Relaxed point defects in CdCuGaS3 (I-42d)

Each is one defect in a periodic cell, named by the atoms that it adds and removes. Nearby atoms may have rearranged, and its site needn't be the most stable one. Unless it was free, the lattice is the bulk crystal's, which may come from another functional.

Cu in place of one S atom (Cd16Cu17Ga16S47, charge +1), relaxed in r2SCAN:
96
Lattice="0 10.9316 0 10.9316 5.4658 0 2.7329 -2.7329 -16.6062" pbc="T T T"
Cd 3.147 2.272 -16.203
S 12.161 4.012 -15.099
S 6.736 9.653 -15.053
S 9.571 1.286 -15.037
S 6.858 4.102 -15.016
S 4.085 6.844 -15.007
S 9.527 6.897 -15.008
S 12.438 9.386 -15.032
Cu 4.31 0.705 -14.253
Ga 10.854 2.675 -13.766
Ga 5.463 2.794 -13.793
Cu 2.696 5.447 -13.757
Ga 5.47 8.196 -13.821
Ga 10.929 8.218 -13.769
Cu 8.188 5.503 -13.74
Cu 8.162 10.93 -13.738
Cu 2.218 -0.333 -13.475
S 4.138 9.746 -12.613
S 6.836 1.402 -12.483
S 4.093 4.122 -12.485
S 9.539 4.104 -12.49
S 6.818 6.885 -12.498
S 9.573 9.585 -12.497
S 12.286 12.307 -12.508
S 12.253 6.868 -12.414
Cu 2.689 8.332 -11.329
Cu 2.76 2.766 -11.197
Cu 8.182 2.761 -11.191
Ga 5.452 5.518 -11.215
Ga 10.868 5.469 -11.165
Cu 8.201 8.231 -11.231
Ga 10.928 10.949 -11.201
Ga 5.498 0.084 -11.141
S 4.068 6.922 -10.033
S 6.816 9.593 -9.957
S 9.548 12.298 -9.954
S 4.093 1.381 -9.918
S 12.278 4.14 -9.947
S 6.795 4.159 -9.945
S 9.529 6.843 -9.931
S 12.293 9.606 -9.946
Cd 2.75 5.532 -8.357
Cd 2.729 0.002 -8.286
Cd 5.473 2.763 -8.278
Cd 8.187 5.472 -8.284
Cd 5.445 8.209 -8.312
Cd 10.947 8.201 -8.308
Cd 8.193 10.936 -8.303
Cd 10.918 13.671 -8.304
S 1.377 1.368 -6.667
S 4.067 4.139 -6.705
S 9.554 4.109 -6.67
S 1.39 6.851 -6.696
S 6.835 6.857 -6.684
S 4.095 9.578 -6.666
S 9.555 9.568 -6.695
S 6.857 12.313 -6.676
Ga 2.735 2.755 -5.433
Cu 5.466 5.472 -5.423
Cu 10.944 5.457 -5.383
Ga 2.738 8.205 -5.416
Ga 8.203 8.211 -5.426
Cu 5.494 10.934 -5.397
Cu 10.946 10.934 -5.434
Ga 8.216 13.664 -5.402
S 4.11 1.387 -4.162
S 1.373 4.115 -4.158
S 6.835 4.111 -4.158
S 4.096 6.834 -4.148
S 9.571 6.854 -4.144
S 1.36 9.53 -4.115
S 6.871 9.582 -4.121
S 9.585 12.278 -4.144
Ga 5.477 2.743 -2.878
Cu 2.701 5.515 -2.871
Cu 8.216 5.464 -2.9
Ga 5.472 8.202 -2.893
Ga 10.928 8.228 -2.877
Cu 2.747 10.934 -2.915
Cu 8.273 10.901 -2.829
Ga 10.955 13.588 -2.817
S 1.374 1.38 -1.652
S 4.109 4.121 -1.637
S 6.829 6.84 -1.644
S 4.12 9.567 -1.633
S 6.838 12.309 -1.633
S 9.584 15.004 -1.638
S 1.292 6.715 -1.494
S 9.726 9.63 -1.513
Cd 2.721 8.183 -0.057
Cd 8.145 8.304 -0.084
Cd 0.022 10.921 -0.06
Cd 2.577 2.909 -0.044
Cd 5.507 5.446 -0.022
Cd 5.425 11.007 -0.032
Cd 8.324 13.561 0.001

Cu in place of one S atom (Cd16Cu17Ga16S47, charge -1), relaxed in r2SCAN:
96
Lattice="0 10.9316 0 10.9316 5.4658 0 2.7329 -2.7329 -16.6062" pbc="T T T"
Cd 8.128 2.706 -16.567
Cd 5.473 5.374 -16.571
Cd 8.11 8.295 -16.598
Cd 11.053 10.82 -16.58
Cd 3.034 2.231 -16.541
S 12.177 4.005 -15.071
S 12.497 9.393 -15.066
S 6.698 9.71 -15.077
S 9.571 1.289 -15.032
S 4.102 6.87 -15.003
S 9.555 6.911 -15.008
S 6.828 4.062 -14.912
Cu 3.961 1.052 -14.464
Ga 10.854 2.67 -13.757
Ga 5.489 8.245 -13.815
Ga 11.003 8.218 -13.798
Cu 2.735 5.448 -13.746
Cu 8.192 5.505 -13.747
Cu 8.159 10.904 -13.728
Ga 5.356 2.64 -13.625
Cu 2.32 -0.415 -13.421
S 9.57 4.13 -12.48
S 6.851 6.924 -12.491
S 9.631 9.576 -12.513
S 4.17 9.671 -12.515
S 12.306 12.318 -12.496
S 4.127 4.259 -12.363
S 12.338 6.859 -12.445
S 7.018 1.402 -12.345
Cu 2.734 8.308 -11.295
Ga 5.583 0.09 -11.191
Cu 2.804 2.797 -11.188
Ga 10.926 5.486 -11.195
Ga 5.463 5.608 -11.172
Cu 8.243 8.257 -11.233
Ga 10.964 10.945 -11.206
Cu 8.274 2.829 -11.111
S 4.143 1.373 -9.939
S 12.301 4.148 -9.941
S 6.829 4.214 -9.924
S 9.582 6.856 -9.948
S 4.082 6.968 -9.926
S 6.861 9.586 -9.925
S 12.306 9.592 -9.928
S 9.642 12.303 -9.908
Cd 2.765 0.027 -8.319
Cd 5.496 2.782 -8.322
Cd 2.769 5.505 -8.349
Cd 8.231 5.504 -8.301
Cd 10.947 8.22 -8.293
Cd 5.479 8.263 -8.275
Cd 8.228 10.958 -8.318
Cd 10.986 13.676 -8.281
S 1.388 1.366 -6.683
S 4.075 4.107 -6.698
S 9.555 4.097 -6.693
S 1.403 6.815 -6.679
S 6.833 6.835 -6.69
S 4.066 9.583 -6.659
S 9.537 9.56 -6.678
S 6.854 12.314 -6.698
Ga 2.735 2.739 -5.42
Cu 5.46 5.461 -5.42
Cu 10.941 5.451 -5.426
Ga 2.739 8.18 -5.411
Ga 8.177 8.193 -5.427
Cu 5.476 10.95 -5.426
Cu 10.937 10.925 -5.423
Ga 8.202 13.67 -5.423
S 4.113 1.374 -4.161
S 1.357 4.088 -4.159
S 6.822 4.093 -4.158
S 9.53 6.801 -4.189
S 1.354 9.523 -4.162
S 6.805 9.552 -4.163
S 9.565 12.296 -4.17
S 4.094 6.814 -4.14
Ga 5.453 2.745 -2.85
Cu 2.717 5.457 -2.856
Cu 8.181 5.453 -2.879
Ga 5.458 8.183 -2.862
Ga 10.888 8.165 -2.916
Cu 2.778 10.87 -2.94
Cu 8.162 10.957 -2.928
Ga 10.94 13.62 -2.847
S 1.338 1.293 -1.765
S 9.543 9.571 -1.714
S 4.072 4.051 -1.598
S 1.301 6.772 -1.569
S 6.788 6.803 -1.609
S 4.101 9.534 -1.601
S 6.82 12.302 -1.622
S 9.568 15.001 -1.633
Cd 0.037 0.007 -0.059
Cd 8.158 8.273 -0.061
Cd 2.289 2.945 -0.025

Cu in place of one Cd atom (Cd15Cu17Ga16S48, charge -1), relaxed in r2SCAN:
96
Lattice="0 10.9316 0 10.9316 5.4658 0 2.7329 -2.7329 -16.6062" pbc="T T T"
Cd 11.003 5.397 -16.581
Cd 5.394 5.534 -16.583
S 12.402 3.958 -15.099
S 3.989 6.972 -15.102
S 4.096 1.369 -14.99
S 9.556 1.384 -14.986
S 6.807 4.098 -15
S 9.584 6.82 -14.999
S 6.831 9.541 -14.986
S 12.297 9.557 -14.989
Cu 2.69 -0.05 -13.782
Ga 5.452 2.734 -13.751
Ga 10.985 2.747 -13.8
Cu 2.769 5.515 -13.792
Ga 5.407 8.175 -13.796
Ga 10.934 8.191 -13.753
Cu 8.192 5.458 -13.73
Cu 8.194 10.926 -13.728
S 6.827 1.373 -12.47
S 4.086 4.116 -12.483
S 9.588 4.087 -12.491
S 6.807 6.838 -12.486
S 12.3 6.81 -12.483
S 4.091 9.565 -12.47
S 9.569 9.556 -12.468
S 12.3 12.293 -12.468
Ga 5.463 -0.009 -11.209
Cu 2.729 2.728 -11.223
Cu 8.207 2.737 -11.219
Ga 5.462 5.466 -11.207
Ga 10.926 5.459 -11.206
Cu 2.729 8.195 -11.206
Cu 8.186 8.19 -11.217
Ga 10.93 10.937 -11.205
S 4.105 1.353 -9.941
S 6.828 4.111 -9.942
S 12.29 4.113 -9.932
S 4.103 6.813 -9.929
S 9.567 6.817 -9.937
S 6.825 9.575 -9.933
S 12.296 9.579 -9.942
S 9.567 12.286 -9.931
Cd 2.733 0.002 -8.309
Cd 5.469 2.732 -8.305
Cd 2.733 5.459 -8.301
Cd 8.197 5.462 -8.309
Cd 5.466 8.194 -8.298
Cd 10.928 8.204 -8.306
Cd 8.195 10.932 -8.302
Cd 10.934 13.658 -8.299
S 1.386 1.375 -6.682
S 4.089 4.094 -6.669
S 9.549 4.097 -6.682
S 1.384 6.829 -6.668
S 6.862 6.836 -6.672
S 4.081 9.565 -6.674
S 9.555 9.572 -6.667
S 6.855 12.308 -6.667
Ga 2.737 2.729 -5.4
Cu 5.479 5.464 -5.402
Cu 10.938 5.465 -5.415
Ga 2.732 8.199 -5.399
Ga 8.212 8.199 -5.397
Cu 5.466 10.936 -5.404
Cu 10.938 10.932 -5.38
Ga 8.207 13.672 -5.397
S 4.094 1.36 -4.123
S 1.365 4.075 -4.123
S 6.851 4.111 -4.122
S 4.108 6.832 -4.139
S 9.568 6.823 -4.143
S 1.374 9.574 -4.143
S 6.836 9.571 -4.141
S 9.577 12.323 -4.125
Ga 5.472 2.737 -2.861
Cu 2.735 5.464 -2.875
Ga 5.471 8.203 -2.853
Cu 8.209 10.941 -2.874
Cu 8.262 5.438 -2.827
Ga 10.953 8.144 -2.815
Cu 2.681 10.982 -2.83
Ga 10.914 13.723 -2.815
S 4.094 4.073 -1.609
S 1.351 6.84 -1.622
S 6.823 6.827 -1.62
S 4.11 9.572 -1.623
S 9.581 9.555 -1.62
S 6.842 12.325 -1.608
S 1.228 1.266 -1.506
S 9.706 15.134 -1.505
Cd 2.673 2.656 -0.021
Cd 0.001 5.465 -0.005
Cd 5.45 5.465 -0.003
Cu 10.931 5.47 -0.005
Cd 5.482 10.931 -0.002
Cd 8.259 13.746 -0.021

Cu in place of one Ga atom (Cd16Cu17Ga15S48, charge -2), relaxed in r2SCAN:
96
Lattice="0 10.9316 0 10.9316 5.4658 0 2.7329 -2.7329 -16.6062" pbc="T T T"
S 4.091 1.389 -14.988
S 9.559 1.384 -14.979
S 6.824 4.079 -14.998
S 12.298 4.075 -14.98
S 4.098 6.848 -14.993
S 9.566 6.848 -14.988
S 6.827 9.535 -14.986
S 12.292 9.545 -14.986
Cu 2.734 -0.006 -13.727
Ga 5.461 2.736 -13.735
Ga 10.928 2.731 -13.724
Cu 2.725 5.469 -13.73
Cu 8.192 5.458 -13.734
Ga 5.458 8.191 -13.726
Ga 10.928 8.196 -13.731
Cu 8.19 10.923 -13.729
S 6.828 1.368 -12.468
S 4.099 4.104 -12.467
S 9.564 4.102 -12.458
S 6.829 6.824 -12.46
S 12.294 6.828 -12.467
S 4.097 9.56 -12.456
S 9.566 9.562 -12.464
S 12.296 12.3 -12.457
Ga 5.464 0.003 -11.178
Cu 2.731 2.732 -11.209
Cu 8.192 2.734 -11.195
Ga 5.453 5.471 -11.168
Ga 10.936 5.462 -11.171
Cu 2.727 8.199 -11.171
Cu 8.196 8.194 -11.197
Ga 10.927 10.931 -11.176
S 4.094 1.355 -9.945
S 6.822 4.11 -9.932
S 12.286 4.124 -9.919
S 4.105 6.809 -9.917
S 9.571 6.822 -9.931
S 6.83 9.578 -9.945
S 12.302 9.578 -9.948
S 9.564 12.288 -9.942
Cd 5.452 2.719 -8.288
Cd 8.199 5.463 -8.293
Cd 10.948 8.21 -8.29
Cd 5.415 8.262 -8.253
Cd 8.197 10.931 -8.302
Cd 10.984 13.599 -8.253
Cd 2.795 -0.049 -8.249
Cd 2.669 5.513 -8.248
S 1.379 1.374 -6.68
S 4.095 4.098 -6.681
S 9.565 4.112 -6.689
S 1.385 6.841 -6.659
S 6.839 6.82 -6.69
S 4.089 9.562 -6.66
S 9.532 9.552 -6.68
S 6.871 12.314 -6.678
Cu 5.457 10.924 -5.456
Cu 10.944 10.942 -5.465
Ga 2.737 2.736 -5.43
Cu 5.469 5.471 -5.381
Cu 10.939 5.469 -5.382
Cu 2.74 8.199 -5.381
Ga 8.164 8.198 -5.428
Ga 8.241 13.668 -5.427
S 4.102 1.359 -4.157
S 1.367 4.106 -4.158
S 6.859 4.089 -4.152
S 4.106 6.814 -4.161
S 9.549 6.848 -4.154
S 1.362 9.579 -4.168
S 9.585 12.301 -4.15
S 6.822 9.563 -4.148
Ga 5.474 2.726 -2.907
Cu 2.759 5.48 -2.908
Cu 8.207 5.468 -2.876
Ga 5.423 8.132 -2.937
Ga 10.937 8.203 -2.904
Cu 2.71 10.915 -2.919
Cu 8.207 10.932 -2.911
Ga 10.981 13.731 -2.939
S 1.351 1.381 -1.623
S 4.121 4.077 -1.625
S 1.352 6.838 -1.64
S 6.837 6.844 -1.61
S 4.114 9.558 -1.643
S 9.585 9.566 -1.629
S 6.822 12.294 -1.63
S 9.565 15.016 -1.608
Cd 2.731 2.734 -0.006
Cd 0.009 5.488 -0.03
Cd 5.473 5.468 -0.031
Cd 10.924 5.464 -0.028
Cd 2.73 8.203 -0.04
Cd 8.209 8.2 -0.009
Cd 5.454 10.912 -0.031
Cd 8.189 13.664 -0.007

Cu in place of one Ga atom (Cd16Cu17Ga15S48, charge -1, atomic moments summing to 0.9 μB), relaxed in r2SCAN:
96
Lattice="0 10.9316 0 10.9316 5.4658 0 2.7329 -2.7329 -16.6062" pbc="T T T"
S 4.094 1.385 -14.99
S 9.56 1.382 -14.983
S 6.824 4.08 -14.995
S 12.296 4.076 -14.986
S 4.098 6.846 -14.991
S 9.562 6.846 -14.988
S 6.826 9.542 -14.99
S 12.293 9.542 -14.988
Cu 2.731 -0.005 -13.728
Ga 5.46 2.735 -13.731
Ga 10.929 2.73 -13.723
Cu 2.726 5.465 -13.728
Cu 8.191 5.459 -13.729
Ga 5.458 8.195 -13.727
Ga 10.927 8.193 -13.729
Cu 8.192 10.924 -13.728
S 6.828 1.366 -12.464
S 4.097 4.101 -12.46
S 9.564 4.101 -12.458
S 6.827 6.828 -12.46
S 12.295 6.828 -12.462
S 4.094 9.561 -12.456
S 9.562 9.562 -12.46
S 12.297 12.299 -12.456
Ga 5.463 -0.001 -11.179
Cu 2.731 2.73 -11.199
Cu 8.195 2.732 -11.195
Ga 5.454 5.472 -11.168
Ga 10.935 5.461 -11.171
Cu 2.727 8.199 -11.172
Cu 8.193 8.196 -11.193
Ga 10.927 10.931 -11.177
S 4.091 1.346 -9.933
S 6.825 4.11 -9.931
S 12.287 4.12 -9.912
S 4.102 6.812 -9.911
S 9.568 6.82 -9.929
S 6.824 9.573 -9.931
S 12.303 9.584 -9.938
S 9.567 12.29 -9.931
Cd 5.45 2.729 -8.299
Cd 2.677 5.509 -8.251
Cd 8.197 5.464 -8.299
Cd 5.418 8.25 -8.252
Cd 10.948 8.202 -8.3
Cd 8.199 10.93 -8.302
Cd 10.974 13.61 -8.251
Cd 2.784 -0.049 -8.249
S 1.382 1.376 -6.681
S 4.092 4.096 -6.681
S 9.56 4.115 -6.682
S 6.843 6.822 -6.685
S 9.534 9.539 -6.683
S 6.867 12.324 -6.684
S 1.374 6.829 -6.641
S 4.1 9.573 -6.632
Cu 5.474 10.938 -5.455
Cu 10.936 10.928 -5.462
Ga 2.74 2.733 -5.435
Cu 5.478 5.461 -5.386
Cu 10.931 5.479 -5.385
Cu 2.742 8.195 -5.385
Ga 8.165 8.201 -5.428
Ga 8.236 13.666 -5.43
S 4.11 1.368 -4.155
S 1.364 4.097 -4.162
S 6.868 4.087 -4.152
S 4.117 6.805 -4.189
S 9.54 6.852 -4.154
S 1.358 9.592 -4.196
S 9.579 12.294 -4.156
S 6.829 9.572 -4.147
Ga 10.965 13.718 -2.952
Ga 5.482 2.732 -2.902
Cu 2.762 5.483 -2.919
Cu 8.207 5.469 -2.87
Ga 5.439 8.151 -2.944
Ga 10.931 8.198 -2.901
Cu 2.705 10.915 -2.924
Cu 8.21 10.935 -2.899
S 1.348 6.847 -1.65
S 1.353 1.37 -1.634
S 4.119 4.093 -1.637
S 6.827 6.848 -1.623
S 4.118 9.553 -1.649
S 9.587 9.56 -1.63
S 6.819 12.297 -1.631
S 9.576 15.012 -1.622
Cd 2.731 2.736 -0.008
Cd 0.007 5.48 -0.024
Cd 5.476 5.473 -0.02
Cd 10.923 5.459 -0.021
Cd 2.732 8.203 -0.027
Cd 8.206 8.202 -0.006
Cd 5.458 10.918 -0.024
Cd 8.192 13.662 -0.006

Cd in place of one S atom (Cd17Cu16Ga16S47, charge +2), relaxed in r2SCAN:
96
Lattice="0 10.9316 0 10.9316 5.4658 0 2.7329 -2.7329 -16.6062" pbc="T T T"
S 4.134 1.341 -14.976
S 9.555 1.372 -14.994
S 12.321 4.03 -14.981
S 6.823 4.078 -14.987
S 4.106 6.795 -15.008
S 9.57 6.838 -14.984
S 6.85 9.534 -14.993
S 12.289 9.534 -15.006
Cu 2.385 0.311 -14.025
Ga 5.609 8.031 -13.858
Cu 2.733 5.432 -13.773
Ga 10.889 2.714 -13.733
Ga 5.458 2.754 -13.722
Cu 8.21 5.442 -13.743
Ga 10.9 8.23 -13.748
Cu 8.187 10.922 -13.724
S 6.879 1.408 -12.47
S 4.084 4.105 -12.46
S 9.562 4.1 -12.458
S 9.537 9.56 -12.457
S 12.26 12.232 -12.505
S 6.874 6.796 -12.439
S 12.267 6.894 -12.41
Cd 3.768 9.561 -12.442
Cu 2.737 2.776 -11.154
Cu 8.221 2.757 -11.164
Ga 5.46 5.446 -11.185
Ga 10.888 5.487 -11.18
Cu 8.194 8.199 -11.174
Ga 10.899 10.892 -11.164
Ga 5.612 0.165 -11.055
Cu 2.373 7.876 -10.886
S 4.104 1.404 -9.908
S 6.824 4.12 -9.921
S 12.323 4.171 -9.938
S 9.564 6.827 -9.91
S 4.129 6.855 -9.933
S 6.853 9.591 -9.913
S 12.292 9.593 -9.908
S 9.585 12.295 -9.924
Cd 2.733 5.483 -8.281
Cd 8.199 5.468 -8.277
Cd 10.938 8.198 -8.272
Cd 8.241 10.954 -8.258
Cd 10.946 13.67 -8.278
Cd 2.775 0.029 -8.246
Cd 5.485 2.783 -8.237
Cd 5.486 8.231 -8.249
S 1.384 1.369 -6.667
S 4.075 4.123 -6.662
S 9.561 4.101 -6.68
S 1.389 6.845 -6.668
S 6.852 6.835 -6.669
S 4.09 9.567 -6.652
S 9.562 9.56 -6.663
S 6.852 12.303 -6.67
Ga 2.735 2.738 -5.412
Cu 5.473 5.473 -5.404
Cu 10.938 5.462 -5.411
Ga 2.739 8.198 -5.395
Ga 8.204 8.198 -5.409
Cu 5.478 10.935 -5.406
Cu 10.941 10.936 -5.416
Ga 8.208 13.669 -5.415
S 4.11 1.372 -4.159
S 1.368 4.104 -4.156
S 6.847 4.112 -4.156
S 9.571 6.825 -4.156
S 9.572 12.295 -4.157
S 4.11 6.832 -4.141
S 1.369 9.568 -4.146
S 6.844 9.573 -4.149
Ga 5.48 2.739 -2.902
Cu 2.741 5.456 -2.899
Cu 8.209 5.471 -2.889
Ga 5.482 8.202 -2.888
Ga 10.934 8.196 -2.902
Cu 2.75 10.934 -2.908
Cu 8.214 10.936 -2.893
Ga 10.933 13.659 -2.891
S 1.363 1.366 -1.65
S 4.121 4.095 -1.637
S 1.344 6.808 -1.641
S 6.827 6.831 -1.624
S 4.121 9.567 -1.636
S 9.584 9.552 -1.633
S 6.833 12.308 -1.645
S 9.582 15.025 -1.633
Cd 2.758 2.703 -0.052
Cd 2.76 8.147 -0.071
Cd 0.043 10.904 -0.057
Cd 0.004 5.445 -0.02
Cd 5.466 5.463 -0.025
Cd 8.2 8.2 -0.025
Cd 5.507 10.919 -0.047
Cd 8.199 13.669 -0.027

Cd in place of one S atom (Cd17Cu16Ga16S47, charge -2), loosely relaxed in r2SCAN:
96
Lattice="0 10.9316 0 10.9316 5.4658 0 2.7329 -2.7329 -16.6062" pbc="T T T"
Cd 5.523 -0.058 -16.568
Cd 2.739 2.724 -16.59
Cd 2.819 8.127 -16.599
Cd 8.226 8.206 -16.603
S 4.142 6.633 -15.144
S 4.126 1.373 -14.975
S 9.61 1.373 -14.966
S 6.87 4.051 -15.024
S 12.329 4.068 -15.035
S 9.599 6.814 -15.001
S 6.878 9.51 -15
S 12.265 9.526 -14.991
Cu 2.39 0.322 -13.977
Cu 2.758 5.427 -13.776
Cu 8.261 5.389 -13.76
Ga 5.514 2.746 -13.703
Ga 10.991 2.727 -13.713
Ga 5.376 8.106 -13.656
Ga 10.845 8.247 -13.715
Cu 8.144 10.977 -13.745
S 4.113 4.104 -12.455
S 9.638 4.086 -12.453
S 6.936 6.701 -12.47
Cd 3.605 9.535 -12.487
S 9.45 9.571 -12.452
S 12.283 12.198 -12.468
S 6.894 1.462 -12.441
S 12.253 6.957 -12.419
Ga 5.298 0.095 -11.262
Cu 8.234 2.788 -11.165
Ga 5.516 5.462 -11.21
Ga 10.958 5.479 -11.189
Cu 8.127 8.169 -11.165
Ga 10.855 10.893 -11.194
Cu 2.755 2.781 -11.133
Cu 2.37 7.932 -10.884
S 6.813 9.626 -9.953
S 6.855 4.137 -9.888
S 4.128 6.849 -9.946
S 9.593 6.844 -9.935
S 12.264 9.607 -9.909
S 9.571 12.303 -9.909
S 4.126 1.564 -9.771
S 12.259 4.146 -9.826
Cd 2.806 0.07 -8.308
Cd 2.752 5.484 -8.333
Cd 8.234 5.508 -8.308
Cd 10.953 8.192 -8.282
Cd 5.525 8.26 -8.332
Cd 8.179 10.895 -8.328
Cd 10.884 13.673 -8.253
Cd 5.522 2.836 -8.182
S 1.389 6.834 -6.686
S 6.852 6.846 -6.673
S 4.092 9.56 -6.68
S 9.562 9.564 -6.667
S 6.883 12.297 -6.654
S 1.394 1.361 -6.648
S 9.532 4.124 -6.639
S 4.056 4.166 -6.615
Ga 2.738 2.737 -5.413
Cu 5.497 5.491 -5.393
Cu 10.941 5.467 -5.394
Ga 2.734 8.204 -5.435
Ga 8.213 8.201 -5.427
Cu 5.475 10.929 -5.427
Cu 10.946 10.933 -5.428
Ga 8.204 13.668 -5.397
S 4.116 1.366 -4.159
S 1.362 4.089 -4.157
S 4.095 6.842 -4.158
S 6.852 9.571 -4.167
S 9.583 12.293 -4.161
S 6.833 4.105 -4.138
S 9.572 6.838 -4.145
S 1.379 9.564 -4.145
Ga 5.474 2.73 -2.876
Cu 2.763 5.434 -2.918
Cu 8.215 5.464 -2.888
Ga 5.477 8.203 -2.912
Ga 10.942 8.196 -2.871
Cu 2.747 10.939 -2.885
Cu 8.222 10.929 -2.899
Ga 10.943 13.653 -2.884
S 1.34 6.764 -1.685
S 6.8 6.818 -1.666
S 4.151 9.571 -1.658
S 6.847 12.3 -1.651
S 1.366 1.374 -1.629
S 4.114 4.082 -1.627
S 9.588 9.562 -1.633
S 9.595 15.028 -1.643
Cd 2.802 8.096 -0.118
Cd 5.515 5.42 -0.004
Cd 8.2 8.15 -0.039
Cd 8.212 13.673 -0.011

Cd in place of one S atom (Cd17Cu16Ga16S47, charge +1, atomic moments summing to 0.6 μB), loosely relaxed in r2SCAN:
96
Lattice="0 10.9316 0 10.9316 5.4658 0 2.7329 -2.7329 -16.6062" pbc="T T T"
S 4.102 6.675 -15.114
S 4.141 1.348 -14.973
S 9.559 1.359 -14.98
S 12.335 4.026 -14.979
S 6.845 4.057 -14.994
S 9.576 6.822 -14.984
S 6.819 9.495 -14.972
S 12.275 9.519 -15.004
Cu 2.387 0.321 -14.022
Cu 2.738 5.413 -13.778
Ga 5.441 8.016 -13.829
Ga 5.487 2.743 -13.706
Ga 10.902 2.712 -13.728
Cu 8.208 5.437 -13.74
Ga 10.885 8.225 -13.738
Cu 8.15 10.925 -13.72
S 4.096 4.102 -12.46
S 9.579 4.102 -12.457
S 6.858 6.787 -12.467
S 9.519 9.559 -12.457
S 12.267 12.221 -12.509
S 6.866 1.415 -12.435
S 12.274 6.909 -12.406
Cd 3.81 9.56 -12.444
Cu 8.218 2.769 -11.167
Ga 5.477 5.456 -11.199
Ga 10.904 5.488 -11.186
Cu 8.16 8.194 -11.18
Ga 10.882 10.899 -11.177
Ga 5.446 0.182 -11.079
Cu 2.743 2.79 -11.144
Cu 2.375 7.871 -10.886
S 6.841 4.143 -9.917
S 12.334 4.173 -9.935
S 9.566 6.836 -9.926
S 4.134 6.851 -9.932
S 6.823 9.63 -9.937
S 12.277 9.611 -9.911
S 9.586 12.307 -9.927
S 4.103 1.527 -9.798
Cd 2.792 0.05 -8.258
Cd 2.74 5.483 -8.293
Cd 8.212 5.487 -8.284
Cd 10.941 8.2 -8.281
Cd 5.51 8.252 -8.285
Cd 8.213 10.942 -8.294
Cd 10.952 13.671 -8.288
Cd 5.529 2.838 -8.191
S 1.38 1.37 -6.663
S 9.565 4.103 -6.682
S 1.394 6.848 -6.67
S 6.852 6.845 -6.674
S 4.094 9.561 -6.662
S 9.558 9.569 -6.676
S 6.871 12.301 -6.66
S 4.066 4.15 -6.636
Ga 2.735 2.737 -5.414
Cu 5.485 5.486 -5.395
Cu 10.938 5.462 -5.408
Ga 2.745 8.2 -5.401
Ga 8.21 8.204 -5.42
Cu 5.48 10.932 -5.413
Cu 10.942 10.935 -5.423
Ga 8.218 13.669 -5.413
S 4.112 1.369 -4.162
S 1.364 4.098 -4.161
S 6.849 4.109 -4.154
S 9.571 6.831 -4.155
S 6.853 9.574 -4.152
S 9.578 12.296 -4.157
S 4.115 6.837 -4.137
S 1.375 9.569 -4.144
Ga 5.482 2.733 -2.897
Cu 2.752 5.442 -2.911
Cu 8.21 5.474 -2.891
Ga 5.494 8.206 -2.889
Ga 10.939 8.195 -2.892
Cu 2.751 10.938 -2.899
Cu 8.219 10.936 -2.889
Ga 10.94 13.656 -2.89
S 1.341 6.782 -1.664
S 1.364 1.369 -1.64
S 4.12 4.082 -1.635
S 6.831 6.83 -1.621
S 4.14 9.57 -1.645
S 9.588 9.551 -1.628
S 6.828 12.298 -1.638
S 9.58 15.02 -1.642
Cd 2.802 8.099 -0.113
Cd 2.778 2.681 -0.017
Cd 0.013 5.447 -0.007
Cd 5.478 5.441 -0.02
Cd 8.213 8.192 -0.014
Cd 0.057 10.881 -0.047
Cd 5.485 10.929 -0.012
Cd 8.201 13.666 -0.022

Cd in place of one S atom (Cd17Cu16Ga16S47, charge -1, atomic moments summing to 0.6 μB), loosely relaxed in r2SCAN:
96
Lattice="0 10.9316 0 10.9316 5.4658 0 2.7329 -2.7329 -16.6062" pbc="T T T"
Cd 5.528 -0.065 -16.576
Cd 2.748 2.725 -16.594
Cd 8.214 8.213 -16.596
S 4.127 6.6 -15.172
S 4.134 1.367 -14.976
S 9.587 1.361 -14.966
S 6.868 4.047 -15.013
S 12.331 4.049 -15.021
S 9.588 6.814 -14.995
S 6.835 9.48 -14.978
S 12.264 9.518 -14.993
Cu 2.388 0.325 -13.996
Cu 2.751 5.417 -13.774
Cu 8.25 5.401 -13.75
Ga 5.511 2.743 -13.698
Ga 10.961 2.716 -13.721
Ga 5.325 8.043 -13.721
Ga 10.853 8.236 -13.72
Cu 8.122 10.955 -13.736
S 4.111 4.104 -12.455
S 9.629 4.089 -12.453
S 6.902 6.73 -12.49
Cd 3.7 9.547 -12.473
S 9.469 9.568 -12.454
S 12.273 12.197 -12.484
S 6.88 1.454 -12.425
S 12.261 6.945 -12.413
Ga 5.284 0.153 -11.199
Cu 8.229 2.789 -11.165
Ga 5.511 5.466 -11.213
Ga 10.942 5.484 -11.186
Cu 8.121 8.178 -11.176
Ga 10.857 10.897 -11.189
Cu 2.749 2.792 -11.137
Cu 2.373 7.905 -10.887
S 6.806 9.645 -9.953
S 6.855 4.149 -9.897
S 12.289 4.155 -9.862
S 4.13 6.843 -9.94
S 9.58 6.845 -9.938
S 12.263 9.618 -9.911
S 9.573 12.305 -9.916
S 4.112 1.598 -9.742
Cd 2.806 0.068 -8.293
Cd 2.751 5.481 -8.318
Cd 8.231 5.508 -8.299
Cd 10.948 8.196 -8.288
Cd 5.525 8.264 -8.329
Cd 8.182 10.905 -8.326
Cd 10.913 13.668 -8.27
Cd 5.541 2.86 -8.165
S 1.384 1.366 -6.656
S 9.546 4.115 -6.656
S 1.395 6.841 -6.677
S 6.854 6.853 -6.677
S 4.095 9.558 -6.676
S 9.564 9.57 -6.676
S 6.885 12.298 -6.653
S 4.06 4.173 -6.609
Ga 2.737 2.736 -5.418
Cu 5.503 5.497 -5.388
Cu 10.941 5.465 -5.399
Ga 2.743 8.204 -5.422
Ga 8.217 8.206 -5.429
Cu 5.478 10.928 -5.423
Cu 10.946 10.933 -5.427
Ga 8.213 13.667 -5.402
S 4.114 1.367 -4.162
S 1.362 4.089 -4.161
S 9.573 6.837 -4.151
S 6.858 9.574 -4.161
S 9.583 12.295 -4.158
S 6.844 4.105 -4.143
S 4.11 6.844 -4.144
S 1.381 9.566 -4.144
Ga 5.479 2.728 -2.885
Cu 2.767 5.428 -2.922
Cu 8.215 5.471 -2.889
Ga 5.493 8.208 -2.899
Ga 10.943 8.195 -2.876
Cu 2.75 10.94 -2.888
Cu 8.224 10.932 -2.89
Ga 10.945 13.654 -2.887
S 1.338 6.757 -1.693
S 4.157 9.573 -1.656
S 1.367 1.374 -1.629
S 4.12 4.075 -1.629
S 6.818 6.824 -1.641
S 9.592 9.557 -1.626
S 6.839 12.299 -1.643
S 9.59 15.023 -1.645
Cd 2.822 8.071 -0.141
Cd 5.503 5.42 -0.008
Cd 8.211 8.173 -0.022
Cd 0.083 10.86 -0.01
Cd 8.211 13.67 -0.012
